Relaxed surfaces of GaNi3 (Pm-3m)

Miller indices refer to the conventional cell with roughly a = 3.5 Å. A slab's termination, or an adsorbate's site, needn't be the most stable one. Unless it was free, the lattice is the bulk crystal's, which may come from another functional.

A (111) slab (5 Ga and 15 Ni atoms, net moment 5.9 μB), relaxed in r2SCAN:
20
Lattice="5.0051 0 0 2.5025 4.3345 0 0 0 22.1532" pbc="T T F"
Ga 0 0 6.898
Ni 2.503 0.004 7.057
Ni 1.255 2.165 7.057
Ni 3.75 2.165 7.057
Ni 1.242 0.717 9.031
Ni 3.763 0.717 9.031
Ni 2.503 2.9 9.031
Ga 5.005 2.89 9.06
Ga 2.503 1.445 11.077
Ni 5.005 1.445 11.077
Ni 3.754 3.612 11.077
Ni 6.256 3.612 11.077
Ga 0 0 13.093
Ni 3.763 2.173 13.123
Ni 6.247 2.173 13.123
Ni 5.005 4.324 13.123
Ni 1.255 0.724 15.096
Ni 3.75 0.724 15.096
Ni 2.503 2.886 15.096
Ga 5.005 2.89 15.256

A (221) slab (9 Ga and 27 Ni atoms, net moment 10.2 μB), relaxed in r2SCAN with the first 16 atoms held:
36
Lattice="5.0051 0 0 2.5025 7.5076 0 0 0 24.0075" pbc="T T F"
Ga 2.503 5.839 9.939
Ni 5.005 5.839 9.939
Ni 1.251 3.754 10.529
Ni 3.754 3.754 10.529
Ni 2.503 1.668 11.119
Ga 5.005 1.668 11.119
Ni 3.754 7.091 11.709
Ni 6.256 7.091 11.709
Ni 2.503 5.005 12.299
Ga 5.005 5.005 12.299
Ni 1.251 2.92 12.889
Ni 3.754 2.92 12.889
Ga 2.503 0.834 13.478
Ni 5.005 0.834 13.478
Ni 3.754 6.256 14.068
Ni 6.256 6.256 14.068
Ni 1.256 1.157 7.153
Ni 3.749 1.157 7.153
Ga 5.005 6.581 7.48
Ni 2.503 6.666 7.634
Ni 3.765 4.613 8.215
Ni 6.245 4.613 8.215
Ni 5.005 2.523 8.737
Ga 2.503 2.57 8.704
Ni 1.269 0.416 9.37
Ni 3.736 0.416 9.37
Ga 2.503 4.141 14.612
Ni 5.005 4.159 14.625
Ni 1.237 2.045 15.287
Ni 3.768 2.045 15.287
Ni 5.005 7.479 15.806
Ga 2.503 7.505 15.932
Ni 3.758 5.409 16.34
Ni 6.252 5.409 16.34
Ni 2.503 3.358 16.904
Ga 5.005 3.382 16.967

A (110) slab (10 Ga and 30 Ni atoms, net moment 10.3 μB), relaxed in r2SCAN:
40
Lattice="5.0051 0 0 0 7.0782 0 0 0 26.4927" pbc="T T F"
Ni 1.232 5.309 7.22
Ni 3.773 5.309 7.22
Ga 0 0.105 8.195
Ga 0 3.434 8.195
Ni 2.503 3.541 8.279
Ni 2.503 7.076 8.279
Ni 1.253 1.77 9.455
Ni 3.752 1.77 9.455
Ni 1.237 5.309 9.533
Ni 3.768 5.309 9.533
Ni 0 3.542 10.738
Ni 0 7.076 10.738
Ga 2.503 0.014 10.761
Ga 2.503 3.525 10.761
Ni 1.245 1.77 11.985
Ni 3.76 1.77 11.985
Ni 1.253 5.309 12.002
Ni 3.752 5.309 12.002
Ga 0 0 13.246
Ni 2.503 0 13.246
Ga 0 3.539 13.246
Ni 2.503 3.539 13.246
Ni 1.253 1.77 14.491
Ni 3.752 1.77 14.491
Ni 1.245 5.309 14.507
Ni 3.76 5.309 14.507
Ga 2.503 3.553 15.732
Ga 2.503 7.064 15.732
Ni 0 0.003 15.755
Ni 0 3.536 15.755
Ni 1.237 1.77 16.96
Ni 3.768 1.77 16.96
Ni 1.253 5.309 17.038
Ni 3.752 5.309 17.038
Ni 2.503 0.002 18.213
Ni 2.503 3.537 18.213
Ga 0 3.644 18.298
Ga 0 6.973 18.298
Ni 1.232 1.77 19.273
Ni 3.773 1.77 19.273

A (100) slab (3 Ga and 9 Ni atoms, net moment 2.8 μB), relaxed in r2SCAN with the first 4 atoms held:
12
Lattice="3.5391 0 0 0 3.5391 0 0 0 22.8278" pbc="T T F"
Ni 1.77 0 10.529
Ni 0 1.77 10.529
Ga 0 0 12.299
Ni 1.77 1.77 12.299
Ni 1.77 0 7.064
Ni 0 1.77 7.064
Ni 1.77 1.77 8.746
Ga 0 0 8.776
Ni 1.77 0 14.053
Ni 0 1.77 14.053
Ga 0 0 15.803
Ni 1.77 1.77 15.759
